Relaxed crystal structures

Ag7PS6 (P213), relaxed in r2SCAN:
{"group": "P2_13", "cell": {"a": 10.433}, "sites": [["Ag", "4a", 0.0983, 0.0983, 0.0983], ["Ag", "12b", 0.016, 0.3499, 0.3226], ["Ag", "12b", 0.0265, 0.762, 0.7608], ["P", "4a", 0.4982, 0.4982, 0.4982], ["S", "4a", 0.2317, 0.2317, 0.2317], ["S", "4a", 0.6132, 0.6132, 0.6132], ["S", "4a", 0.9655, 0.9655, 0.9655], ["S", "12b", 0.1065, 0.6219, 0.1153]]}

Cu7PS6 (P213), relaxed in r2SCAN:
{"group": "P2_13", "cell": {"a": 9.614}, "sites": [["Cu", "4a", 0.1095, 0.1095, 0.1095], ["Cu", "12b", 0.0133, 0.3446, 0.3238], ["Cu", "12b", 0.0251, 0.7663, 0.7464], ["P", "4a", 0.4948, 0.4948, 0.4948], ["S", "4a", 0.2402, 0.2402, 0.2402], ["S", "4a", 0.6192, 0.6192, 0.6192], ["S", "4a", 0.9811, 0.9811, 0.9811], ["S", "12b", 0.1198, 0.6377, 0.1175]]}

Cu7AsS6 (P213), relaxed in r2SCAN:
{"group": "P2_13", "cell": {"a": 9.747}, "sites": [["Cu", "4a", 0.1143, 0.1143, 0.1143], ["Cu", "12b", 0.0025, 0.3474, 0.3257], ["Cu", "12b", 0.0255, 0.7651, 0.7416], ["As", "4a", 0.4948, 0.4948, 0.4948], ["S", "4a", 0.2437, 0.2437, 0.2437], ["S", "4a", 0.625, 0.625, 0.625], ["S", "4a", 0.9867, 0.9867, 0.9867], ["S", "12b", 0.1262, 0.6438, 0.1213]]}

Au7PS6 (P213), relaxed in r2SCAN:
{"group": "P2_13", "cell": {"a": 11.046}, "sites": [["Au", "4a", 0.1666, 0.1666, 0.1666], ["Au", "12b", -0.0539, 0.4383, 0.3105], ["Au", "12b", 0.0426, 0.7982, 0.7033], ["P", "4a", 0.4908, 0.4908, 0.4908], ["S", "4a", 0.2878, 0.2878, 0.2878], ["S", "4a", 0.613, 0.613, 0.613], ["S", "4a", 0.9959, 0.9959, 0.9959], ["S", "12b", 0.109, 0.6146, 0.1033]]}

Ag7AsS6 (P213), relaxed in r2SCAN:
{"group": "P2_13", "cell": {"a": 10.51}, "sites": [["Ag", "4a", 0.349, 0.349, 0.349], ["Ag", "12b", 0.0126, 0.2792, 0.0097], ["Ag", "12b", 0.0742, 0.8998, 0.7353], ["As", "4a", 0.7482, 0.7482, 0.7482], ["S", "4a", 0.217, 0.217, 0.217], ["S", "4a", 0.4819, 0.4819, 0.4819], ["S", "4a", 0.8691, 0.8691, 0.8691], ["S", "12b", 0.1294, 0.1219, 0.8631]]}

Cu3PS4 (Pmn21), relaxed in r2SCAN:
{"group": "Pmn2_1", "cell": {"a": 7.219, "b": 6.29, "c": 6.041}, "sites": [["Cu", "2a", 0, 0.1512, 0.505], ["Cu", "4b", 0.2472, 0.3248, 0.0124], ["P", "2a", 0, 0.8257, 0.0021], ["S", "2a", 0, 0.8214, 0.3466], ["S", "2a", 0, 0.1356, 0.8817], ["S", "4b", 0.2629, 0.3319, 0.3864]]}
